Relaxed structures from a DFT study of (di-sec-butylamino)silane adsorbed on hydroxylated α-Al2O3(0001), with 15.3 bridging OH per nm²

They can include metastable forms and reference structures, such as a clean host or a free molecule. Learned potentials proposed many of the starting structures, and made any amorphous part.

The free adsorbate (C8H21NSi), relaxed in r2SCAN+rVV10:
31
C8H21NSi
Si -0.873 2.149 -0.094
H -2.255 2.397 -0.608
H -0.842 2.66 1.3
H 0.059 2.937 -0.937
C 0.498 -0.329 2.788
C -0.192 -1.189 1.739
C -1.137 -0.38 0.842
C -2.163 -1.276 0.147
N -0.397 0.498 -0.085
C 0.26 -0.143 -1.236
C -0.543 0.008 -2.53
C 1.691 0.359 -1.451
C 2.626 0.118 -0.278
H -0.226 0.05 3.513
H 0.983 0.531 2.326
H 1.257 -0.891 3.335
H 0.549 -1.693 1.11
H -0.765 -1.982 2.23
H -1.7 0.29 1.507
H -2.745 -1.825 0.889
H -1.682 -2.011 -0.502
H -2.852 -0.684 -0.457
H 0.33 -1.211 -1
H -0.591 1.061 -2.826
H -1.564 -0.354 -2.413
H -0.073 -0.541 -3.349
H 1.66 1.426 -1.691
H 2.083 -0.14 -2.344
H 2.686 -0.945 -0.032
H 2.282 0.646 0.611
H 3.636 0.463 -0.504

A slab (Al49C8H42NO84Si), relaxed in r2SCAN+rVV10 with the first 35 atoms held:
185
Lattice="12.5758 0 0 -6.2879 10.891 0 0 0 28" pbc="T T F"
Al 0.001 0 5
Al 8.085 1.556 5
Al 3.594 3.112 5
Al -0.897 4.668 5
Al 7.187 6.224 5
Al 2.696 7.78 5
Al -1.796 9.335 5
O 11.002 0.59 5.137
O 1.299 1.069 5.137
O 3.871 1.453 5.137
O 6.511 2.146 5.137
O 9.383 2.625 5.137
O -0.621 3.009 5.137
O 2.019 3.702 5.137
O 4.892 4.181 5.137
O 7.464 4.565 5.137
O -2.472 5.258 5.137
O 0.401 5.737 5.137
O 2.972 6.121 5.137
O 5.612 6.814 5.137
O -4.091 7.293 5.137
O -1.519 7.677 5.137
O 1.121 8.369 5.137
O 3.994 8.848 5.137
O 6.565 9.233 5.137
O -3.37 9.925 5.137
O -0.498 10.404 5.137
O 2.074 10.789 5.137
Al 5.391 1.038 6.002
Al 0.899 2.594 6.002
Al 8.984 4.149 6.002
Al 4.492 5.705 6.002
Al 0.001 7.261 6.002
Al -4.49 8.817 6.002
Al 3.594 10.373 6.002
Al 2.695 0.519 6.281
Al 10.78 2.075 6.281
Al 6.289 3.631 6.281
Al 1.797 5.187 6.281
Al -2.694 6.742 6.281
Al 5.391 8.299 6.281
Al 0.899 9.854 6.28
O 4.275 0.066 7.28
O 6.789 0.56 7.277
O 9.598 0.933 7.279
O -0.216 1.621 7.282
O 2.297 2.115 7.279
O 5.106 2.489 7.279
O 7.869 3.177 7.281
O 10.382 3.671 7.279
O 0.615 4.045 7.28
O 3.377 4.732 7.28
O 5.891 5.226 7.278
O 8.7 5.6 7.28
O -1.115 6.289 7.281
O 1.398 6.782 7.277
O 4.208 7.156 7.278
O 6.97 7.845 7.281
O -3.092 8.339 7.278
O -0.283 8.712 7.278
O 2.478 9.4 7.28
O 4.992 9.895 7.278
O -4.775 10.268 7.279
Al 2.696 7.778 8.149
Al -1.795 9.335 8.148
Al 8.086 1.555 8.151
Al 3.594 3.11 8.151
Al -0.897 4.666 8.152
Al 7.188 6.222 8.152
Al -6.287 10.89 8.152
Al 5.387 1.04 8.611
Al 0.895 2.593 8.613
Al 8.981 4.15 8.613
Al 4.49 5.705 8.611
Al -0.003 7.261 8.611
Al -4.494 8.817 8.612
Al 3.591 10.374 8.611
O 8.36 0.12 9.462
O 11.185 0.478 9.469
O 1.112 0.964 9.468
O 3.868 1.676 9.465
O 6.694 2.034 9.468
O 9.197 2.52 9.468
O -0.623 3.233 9.466
O 2.202 3.589 9.469
O 4.705 4.075 9.467
O 7.462 4.788 9.465
O -2.288 5.146 9.47
O 0.213 5.633 9.467
O 2.969 6.343 9.459
O 5.798 6.701 9.466
O 8.298 7.188 9.467
O -1.522 7.9 9.462
O 1.303 8.257 9.468
O 3.807 8.743 9.463
O 6.563 9.456 9.465
O -3.188 9.814 9.467
O -0.686 10.301 9.462
Al 2.694 0.517 10.389
Al 10.78 2.074 10.391
Al 6.289 3.629 10.388
Al 1.797 5.185 10.384
Al -2.695 6.741 10.388
Al 5.391 8.297 10.386
Al 0.899 9.853 10.383
Al 12.553 0.02 10.725
Al 8.063 1.577 10.722
Al 3.571 3.13 10.722
Al -0.919 4.688 10.725
Al 7.164 6.243 10.723
Al 2.675 7.798 10.717
Al -1.821 9.353 10.715
O 6.939 0.442 11.609
H 4.822 0.6 11.647
O 9.602 1.099 11.569
O -0.423 1.541 11.63
O 2.447 1.998 11.612
O 5.112 2.654 11.57
O 7.66 3.096 11.63
O -2.045 3.556 11.612
O 0.622 4.216 11.573
O 3.174 4.654 11.626
O 6.037 5.111 11.611
H 3.931 5.267 11.631
O 8.705 5.767 11.571
O -1.32 6.211 11.632
O 1.557 6.666 11.611
O 4.218 7.32 11.553
O 6.761 7.764 11.631
O -2.944 8.221 11.607
O -0.279 8.884 11.564
O 2.276 9.319 11.624
O 5.137 9.778 11.608
H 3.031 9.932 11.638
O -4.769 10.434 11.569
O -2.217 10.873 11.632
H 0.329 2.157 11.655
H 8.413 3.711 11.654
H -0.571 6.832 11.651
H 7.515 8.378 11.655
H 7.344 0.171 12.437
H 2.841 1.714 12.44
H -1.654 3.272 12.442
H 6.427 4.829 12.442
H 1.972 6.362 12.422
H -2.549 7.937 12.436
H 5.516 9.493 12.443
H 9.764 1.345 12.48
H 5.282 2.912 12.475
H 0.778 4.49 12.477
H 8.871 6.029 12.476
H 4.398 7.532 12.468
H -0.15 9.208 12.455
H -4.605 10.689 12.477
H 3.69 5.523 13.996
H 0.535 6.259 13.981
H 2.754 7.853 13.985
H 0.698 8.457 14.003
H 2.322 10.354 13.977
H -1.769 9.06 14.076
H -0.191 10.776 14.224
H 4.987 6.647 14.375
H 1.608 5.018 14.658
C 4.028 6.258 14.73
H -1.438 7.407 14.651
H 8.223 0.961 14.848
C 0.96 5.863 14.907
C 3.018 7.384 14.941
C -1.279 8.467 14.855
C 0.216 8.794 14.93
C 1.867 10.762 14.884
C 0.417 10.314 15.013
H 0.136 5.491 15.518
H 3.475 8.172 15.547
H 4.222 5.733 15.67
C 1.739 6.938 15.668
H 2.464 10.418 15.73
H -1.765 8.708 15.803
N 0.88 8.076 16.026
H -0.012 10.682 15.954
H 2.062 6.491 16.616
Si 0.771 8.603 17.656
H -0.596 9.104 17.958
H 1.707 9.705 18.03
H 1.085 7.441 18.523

A slab (Al49C8H42NO84Si), relaxed in r2SCAN+rVV10 with the first 35 atoms held:
185
Lattice="12.5758 0 0 -6.2879 10.891 0 0 0 28" pbc="T T F"
Al 0.001 0 5
Al 8.085 1.556 5
Al 3.594 3.112 5
Al -0.897 4.668 5
Al 7.187 6.224 5
Al 2.696 7.78 5
Al -1.796 9.335 5
O 11.002 0.59 5.137
O 1.299 1.069 5.137
O 3.871 1.453 5.137
O 6.511 2.146 5.137
O 9.383 2.625 5.137
O -0.621 3.009 5.137
O 2.019 3.702 5.137
O 4.892 4.181 5.137
O 7.464 4.565 5.137
O -2.472 5.258 5.137
O 0.401 5.737 5.137
O 2.972 6.121 5.137
O 5.612 6.814 5.137
O -4.091 7.293 5.137
O -1.519 7.677 5.137
O 1.121 8.369 5.137
O 3.994 8.848 5.137
O 6.565 9.233 5.137
O -3.37 9.925 5.137
O -0.498 10.404 5.137
O 2.074 10.789 5.137
Al 5.391 1.038 6.002
Al 0.899 2.594 6.002
Al 8.984 4.149 6.002
Al 4.492 5.705 6.002
Al 0.001 7.261 6.002
Al -4.49 8.817 6.002
Al 3.594 10.373 6.002
Al 2.695 0.519 6.28
Al 10.78 2.075 6.281
Al 6.289 3.631 6.281
Al 1.797 5.187 6.281
Al -2.694 6.742 6.281
Al 5.391 8.298 6.281
Al 0.899 9.854 6.28
O 4.275 0.066 7.28
O 6.789 0.559 7.278
O 9.598 0.933 7.279
O -0.216 1.622 7.281
O 2.297 2.115 7.277
O 5.107 2.489 7.279
O 7.868 3.177 7.282
O 10.382 3.67 7.279
O 0.614 4.045 7.279
O 3.377 4.733 7.279
O 5.891 5.227 7.278
O 8.699 5.6 7.279
O -1.114 6.289 7.281
O 1.399 6.782 7.278
O 4.208 7.156 7.279
O 6.97 7.845 7.281
O -3.092 8.338 7.278
O -0.283 8.712 7.278
O 2.479 9.401 7.28
O 4.993 9.894 7.279
O -4.775 10.268 7.279
Al 3.594 3.111 8.148
Al -1.795 9.334 8.149
Al 0.002 -0.001 8.151
Al 8.086 1.554 8.152
Al -0.897 4.666 8.152
Al 7.188 6.222 8.152
Al 2.696 7.778 8.15
Al 5.387 1.039 8.61
Al 0.895 2.594 8.611
Al 8.98 4.149 8.613
Al 4.489 5.706 8.611
Al -0.002 7.261 8.611
Al -4.494 8.817 8.612
Al 3.592 10.373 8.612
O 8.36 0.121 9.464
O 11.185 0.478 9.469
O 1.111 0.963 9.464
O 3.867 1.676 9.461
O 6.693 2.031 9.471
O 9.196 2.52 9.468
O -0.622 3.233 9.466
O 2.202 3.593 9.464
O 4.705 4.076 9.464
O 7.461 4.787 9.466
O -2.289 5.146 9.469
O 0.214 5.633 9.468
O 2.97 6.344 9.464
O 5.796 6.7 9.47
O 8.298 7.186 9.466
O -1.521 7.9 9.461
O 1.305 8.256 9.467
O 3.809 8.742 9.465
O 6.564 9.456 9.466
O -3.188 9.814 9.468
O -0.684 10.301 9.465
Al 2.694 0.518 10.387
Al 10.78 2.074 10.389
Al 6.288 3.628 10.388
Al 1.797 5.185 10.387
Al -2.694 6.741 10.388
Al 5.392 8.296 10.388
Al 0.9 9.852 10.382
Al 12.553 0.02 10.723
Al 8.062 1.575 10.725
Al 3.57 3.132 10.715
Al -0.921 4.689 10.724
Al 7.164 6.242 10.725
Al 2.675 7.797 10.72
Al -1.818 9.354 10.717
O 6.945 0.439 11.622
H 4.819 0.61 11.639
O 9.604 1.099 11.57
O -0.422 1.542 11.629
O 2.436 2.003 11.59
H 0.331 2.157 11.645
O 5.107 2.654 11.565
O 7.66 3.095 11.631
O -2.046 3.555 11.611
O 0.621 4.214 11.572
O 3.172 4.653 11.626
O 6.04 5.107 11.614
H 3.925 5.268 11.646
O 8.706 5.767 11.571
O -1.322 6.21 11.63
O 1.55 6.668 11.613
O 4.215 7.321 11.568
O 6.763 7.764 11.63
O -2.944 8.223 11.601
O -0.275 8.88 11.562
O 2.277 9.32 11.621
O 5.141 9.778 11.611
H 3.032 9.933 11.644
O -4.769 10.438 11.576
O -2.216 10.877 11.627
H 8.413 3.71 11.654
H -0.57 6.827 11.653
H 7.517 8.377 11.655
H 7.367 0.136 12.431
H 2.792 1.752 12.445
H -1.654 3.273 12.441
H 6.44 4.817 12.438
H 1.949 6.381 12.438
H -2.569 7.944 12.44
H 5.535 9.495 12.439
H 9.772 1.353 12.477
H 5.267 2.922 12.47
H 0.785 4.481 12.476
H 8.874 6.027 12.476
H 4.384 7.577 12.474
H -0.124 9.162 12.463
H -4.618 10.72 12.479
H 6.151 1.763 13.917
H 3.638 0.884 14.001
H 3.421 3.396 14.039
H 1.325 9.334 13.994
H -0.88 10.55 13.987
H -3.069 9.27 14.093
H -0.814 8.091 14.169
H 1.864 2.689 14.415
H 5.602 3.25 14.711
H 7.77 0.029 14.769
C 2.894 2.78 14.77
C 0.999 9.943 14.844
C 5.938 2.224 14.886
C -0.524 10.085 14.916
C 3.523 1.402 14.962
H -3.128 7.737 14.979
C -2.705 8.745 14.981
C -1.184 8.702 15.003
H 6.873 2.276 15.446
H 2.86 0.779 15.569
C 4.886 1.433 15.665
H 2.87 3.328 15.716
H 1.375 9.459 15.751
H -0.836 8.199 15.911
H -3.091 9.268 15.857
N 5.341 0.077 16.014
H 4.727 1.955 16.619
Si -0.456 10.734 17.644
H -0.209 9.293 17.892
H 7.074 0.581 18.03
H 4.753 0.331 18.54

A slab (Al49C8H42NO84Si), relaxed in r2SCAN+rVV10 with the first 35 atoms held:
185
Lattice="12.5758 0 0 -6.2879 10.891 0 0 0 28" pbc="T T F"
Al 0.001 0 5
Al 8.085 1.556 5
Al 3.594 3.112 5
Al -0.897 4.668 5
Al 7.187 6.224 5
Al 2.696 7.78 5
Al -1.796 9.335 5
O 11.002 0.59 5.137
O 1.299 1.069 5.137
O 3.871 1.453 5.137
O 6.511 2.146 5.137
O 9.383 2.625 5.137
O -0.621 3.009 5.137
O 2.019 3.702 5.137
O 4.892 4.181 5.137
O 7.464 4.565 5.137
O -2.472 5.258 5.137
O 0.401 5.737 5.137
O 2.972 6.121 5.137
O 5.612 6.814 5.137
O -4.091 7.293 5.137
O -1.519 7.677 5.137
O 1.121 8.369 5.137
O 3.994 8.848 5.137
O 6.565 9.233 5.137
O -3.37 9.925 5.137
O -0.498 10.404 5.137
O 2.074 10.789 5.137
Al 5.391 1.038 6.002
Al 0.899 2.594 6.002
Al 8.984 4.149 6.002
Al 4.492 5.705 6.002
Al 0.001 7.261 6.002
Al -4.49 8.817 6.002
Al 3.594 10.373 6.002
Al 2.696 0.519 6.281
Al 10.78 2.075 6.281
Al 6.289 3.631 6.28
Al 1.797 5.187 6.28
Al -2.694 6.743 6.281
Al 5.391 8.299 6.281
Al 0.899 9.854 6.281
O 4.275 0.065 7.281
O 6.789 0.558 7.278
O 9.598 0.933 7.279
O -0.216 1.622 7.281
O 2.297 2.115 7.277
O 5.107 2.489 7.277
O 7.869 3.177 7.281
O 10.382 3.671 7.279
O 0.615 4.045 7.279
O 3.376 4.732 7.279
O 5.891 5.227 7.278
O 8.699 5.601 7.279
O -1.115 6.289 7.28
O 1.399 6.783 7.277
O 4.208 7.156 7.278
O 6.97 7.845 7.281
O -3.093 8.338 7.279
O -0.284 8.712 7.28
O 2.479 9.401 7.28
O 4.992 9.895 7.279
O -4.775 10.268 7.279
Al 3.595 3.11 8.148
Al -0.897 4.667 8.15
Al 2.696 7.778 8.149
Al 8.086 1.554 8.151
Al 7.188 6.222 8.152
Al -1.796 9.334 8.152
Al -6.287 10.89 8.152
Al 5.388 1.038 8.611
Al 0.895 2.593 8.611
Al 8.98 4.15 8.612
Al 4.489 5.706 8.61
Al -0.003 7.263 8.611
Al -4.494 8.817 8.612
Al 3.591 10.374 8.612
O 8.361 0.12 9.465
O 11.186 0.478 9.47
O 1.111 0.964 9.466
O 3.866 1.676 9.457
O 6.698 2.033 9.464
O 9.198 2.521 9.467
O -0.621 3.233 9.467
O 2.2 3.59 9.469
O 4.706 4.075 9.462
O 7.462 4.788 9.464
O -2.289 5.146 9.467
O 0.213 5.633 9.464
O 2.97 6.344 9.459
O 5.796 6.7 9.469
O 8.297 7.187 9.467
O -1.522 7.901 9.465
O 1.304 8.258 9.468
O 3.807 8.744 9.465
O 6.563 9.456 9.465
O -3.188 9.813 9.469
O -0.685 10.3 9.468
Al 2.695 0.518 10.387
Al 10.781 2.074 10.39
Al 6.291 3.628 10.383
Al 1.796 5.185 10.382
Al -2.696 6.742 10.388
Al 5.391 8.297 10.388
Al 0.9 9.853 10.388
Al 12.553 0.02 10.725
Al 8.064 1.575 10.723
Al 3.576 3.129 10.715
Al -0.922 4.688 10.719
Al 7.163 6.242 10.726
Al 2.674 7.8 10.719
Al -1.82 9.356 10.724
O 5.122 2.647 11.545
O 6.94 0.443 11.614
H 4.82 0.603 11.645
O 9.604 1.1 11.57
O -0.422 1.542 11.631
O 2.447 2.003 11.601
O 7.661 3.096 11.63
O -2.044 3.557 11.612
O 0.616 4.224 11.586
O 3.18 4.656 11.619
O 6.037 5.108 11.612
H 3.935 5.271 11.626
O 8.705 5.766 11.569
O -1.32 6.211 11.626
O 1.551 6.664 11.605
H -0.573 6.834 11.64
O 4.214 7.322 11.561
O 6.761 7.764 11.63
O -2.945 8.223 11.61
O -0.278 8.877 11.572
O 2.271 9.318 11.631
O 5.139 9.778 11.61
O -4.769 10.438 11.572
O -2.22 10.878 11.63
H 0.331 2.156 11.655
H 8.414 3.711 11.654
H 7.514 8.378 11.655
H 3.026 9.93 11.655
H 7.34 0.157 12.438
H 2.829 1.728 12.438
H -1.645 3.275 12.438
H 6.425 4.815 12.441
H 1.968 6.376 12.421
H -2.557 7.94 12.441
H 5.526 9.491 12.44
H 9.772 1.358 12.476
H 5.309 2.841 12.462
H 0.72 4.576 12.471
H 8.872 6.017 12.476
H 4.388 7.553 12.473
H -0.114 9.145 12.476
H -4.607 10.707 12.476
H 3.856 3.533 13.79
H 2.348 4.899 13.936
H 1.293 2.793 13.951
H 4.621 6.032 14.016
H 0.227 6.218 14.084
H 2.395 7.339 14.124
H 3.976 1.842 14.258
C 3.978 2.867 14.652
H 6.148 3.067 14.662
H 1.702 1.304 14.796
H 4.74 7.636 14.761
C 1.522 2.374 14.934
H 0.005 4.64 14.854
C 2.068 5.363 14.891
C 0.551 5.582 14.914
C 4.297 6.641 14.866
C 2.78 6.723 14.945
C 5.303 3.125 15.355
H 0.646 2.485 15.576
C 2.753 3.035 15.558
H 5.312 4.113 15.816
H 0.254 6.078 15.843
H 4.713 6.195 15.769
N 2.536 4.443 15.941
H 2.484 7.247 15.859
H 5.476 2.388 16.142
H 2.971 2.501 16.493
Si 2.264 4.726 17.616
H 2.223 6.185 17.877
H 0.994 4.143 18.146
H 3.372 4.107 18.386

A slab (Al49C8H42NO84Si), relaxed in r2SCAN+rVV10 with the first 35 atoms held:
185
Lattice="12.5758 0 0 -6.2879 10.891 0 0 0 28" pbc="T T F"
Al 0.001 0 5
Al 8.085 1.556 5
Al 3.594 3.112 5
Al -0.897 4.668 5
Al 7.187 6.224 5
Al 2.696 7.78 5
Al -1.796 9.335 5
O 11.002 0.59 5.137
O 1.299 1.069 5.137
O 3.871 1.453 5.137
O 6.511 2.146 5.137
O 9.383 2.625 5.137
O -0.621 3.009 5.137
O 2.019 3.702 5.137
O 4.892 4.181 5.137
O 7.464 4.565 5.137
O -2.472 5.258 5.137
O 0.401 5.737 5.137
O 2.972 6.121 5.137
O 5.612 6.814 5.137
O -4.091 7.293 5.137
O -1.519 7.677 5.137
O 1.121 8.369 5.137
O 3.994 8.848 5.137
O 6.565 9.233 5.137
O -3.37 9.925 5.137
O -0.498 10.404 5.137
O 2.074 10.789 5.137
Al 5.391 1.038 6.002
Al 0.899 2.594 6.002
Al 8.984 4.149 6.002
Al 4.492 5.705 6.002
Al 0.001 7.261 6.002
Al -4.49 8.817 6.002
Al 3.594 10.373 6.002
Al 2.696 0.519 6.281
Al 10.78 2.075 6.28
Al 6.288 3.631 6.28
Al 1.797 5.187 6.281
Al -2.694 6.743 6.281
Al 5.39 8.298 6.281
Al 0.899 9.854 6.28
O 4.275 0.065 7.282
O 6.788 0.559 7.277
O 9.598 0.933 7.278
O -0.216 1.621 7.281
O 2.298 2.115 7.279
O 5.106 2.488 7.278
O 7.868 3.177 7.279
O 10.382 3.671 7.278
O 0.615 4.044 7.279
O 3.376 4.733 7.28
O 5.89 5.227 7.277
O 8.7 5.601 7.279
O -1.115 6.288 7.282
O 1.399 6.782 7.279
O 4.207 7.156 7.279
O 6.97 7.845 7.279
O -3.092 8.338 7.279
O -0.284 8.711 7.279
O 2.479 9.4 7.28
O 4.992 9.894 7.278
O -4.774 10.268 7.279
Al 8.085 1.554 8.148
Al 7.187 6.223 8.149
Al 3.595 3.111 8.151
Al -0.897 4.666 8.152
Al 2.695 7.778 8.152
Al -1.795 9.333 8.153
Al -6.286 10.889 8.151
Al 5.386 1.037 8.612
Al 0.897 2.593 8.611
Al 8.979 4.151 8.61
Al 4.488 5.706 8.611
Al -0.003 7.261 8.613
Al -4.493 8.817 8.612
Al 3.59 10.372 8.61
O 8.359 0.12 9.46
O 11.186 0.476 9.466
O 1.113 0.963 9.466
O 3.87 1.676 9.466
O 6.693 2.035 9.466
O 9.197 2.521 9.463
O -0.622 3.232 9.463
O 2.202 3.589 9.469
O 4.703 4.075 9.463
O 7.46 4.787 9.46
O -2.289 5.142 9.472
O 0.213 5.631 9.468
O 2.97 6.344 9.465
O 5.795 6.705 9.463
O 8.298 7.187 9.465
O -1.522 7.898 9.465
O 1.304 8.257 9.468
O 3.806 8.744 9.467
O 6.563 9.455 9.465
O -3.187 9.812 9.47
O -0.686 10.297 9.465
Al 2.697 0.516 10.389
Al 10.782 2.072 10.379
Al 6.286 3.629 10.387
Al 1.798 5.185 10.388
Al -2.695 6.739 10.388
Al 5.39 8.296 10.388
Al 0.899 9.852 10.387
Al 12.556 0.017 10.721
Al 8.063 1.574 10.714
Al 3.57 3.131 10.722
Al -0.92 4.686 10.725
Al 7.163 6.243 10.716
Al 2.672 7.8 10.724
Al -1.819 9.354 10.726
O 6.935 0.445 11.596
O 9.606 1.099 11.559
O -0.419 1.54 11.623
O 2.446 1.998 11.611
H 0.338 2.151 11.646
O 5.11 2.661 11.579
O 7.666 3.097 11.621
O -2.035 3.547 11.625
H 8.41 3.724 11.631
O 0.622 4.211 11.57
O 3.171 4.654 11.629
O 6.024 5.116 11.587
H 3.925 5.268 11.644
O 8.702 5.762 11.563
O -1.323 6.207 11.63
O 1.547 6.667 11.611
O 4.213 7.326 11.571
O 6.763 7.761 11.631
O -2.943 8.218 11.614
O -0.277 8.878 11.57
O 2.27 9.322 11.629
O 5.143 9.778 11.614
O -4.768 10.432 11.569
O -2.219 10.876 11.63
H 4.823 0.598 11.656
H -0.569 6.821 11.653
H 7.517 8.374 11.653
H 3.022 9.939 11.652
H 7.301 0.172 12.441
H 2.84 1.716 12.439
H -1.602 3.231 12.423
H 6.376 4.879 12.448
H 1.941 6.383 12.439
H -2.545 7.926 12.437
H 5.544 9.49 12.437
H 9.763 1.379 12.459
H 5.252 2.957 12.478
H 0.788 4.468 12.476
H 8.859 6.021 12.471
H 4.375 7.59 12.476
H -0.106 9.132 12.476
H -4.598 10.688 12.475
H 7.359 4.046 13.833
H 8.958 2.762 13.927
H -2.632 4.856 13.906
H 6.692 1.598 14.042
H 8.933 0.333 14.113
H 11.111 1.479 14.085
H 7.227 5.755 14.243
C 7.252 4.745 14.671
H -3.087 6.362 14.71
H 6.599 0 14.796
H -1.288 3.069 14.84
H 5.091 4.508 14.752
C 8.552 0.937 14.946
C 7.032 0.999 14.892
C 10.763 2.115 14.906
C 9.243 2.307 14.884
C -2.869 5.302 14.876
C 5.955 4.486 15.423
C 8.509 4.621 15.541
H -1.982 5.242 15.508
H 6.629 1.445 15.801
H 11.068 1.632 15.84
H 8.871 0.412 15.852
N 8.77 3.224 15.933
H 5.977 3.514 15.914
H 5.792 5.245 16.192
H 8.305 5.163 16.475
Si 9.055 2.954 17.607
H 9.152 1.498 17.87
H 10.302 3.588 18.134
H 7.927 3.532 18.381

The free adsorbate (C8H21NSi), relaxed in r2SCAN+rVV10:
31
C8H21NSi
Si -0.538 0.464 2.307
H -0.203 -0.695 3.171
H 0.375 1.583 2.687
H -1.914 0.936 2.614
C 2.708 -1.913 -0.63
C 1.721 -0.775 -0.395
C 0.437 -1.204 0.327
C -0.333 -2.279 -0.437
N -0.413 -0.057 0.677
C -1.088 0.655 -0.418
C -2.575 0.307 -0.493
C -0.899 2.172 -0.32
C 0.544 2.632 -0.456
H 2.331 -2.639 -1.35
H 2.919 -2.446 0.301
H 3.655 -1.533 -1.014
H 2.196 0.002 0.21
H 1.465 -0.307 -1.352
H 0.748 -1.649 1.28
H 0.281 -3.169 -0.58
H -0.64 -1.927 -1.425
H -1.227 -2.57 0.115
H -0.613 0.334 -1.353
H -3.089 0.645 0.409
H -2.721 -0.769 -0.579
H -3.046 0.791 -1.352
H -1.317 2.521 0.633
H -1.512 2.64 -1.096
H 0.958 2.333 -1.422
H 1.171 2.198 0.323
H 0.619 3.718 -0.382
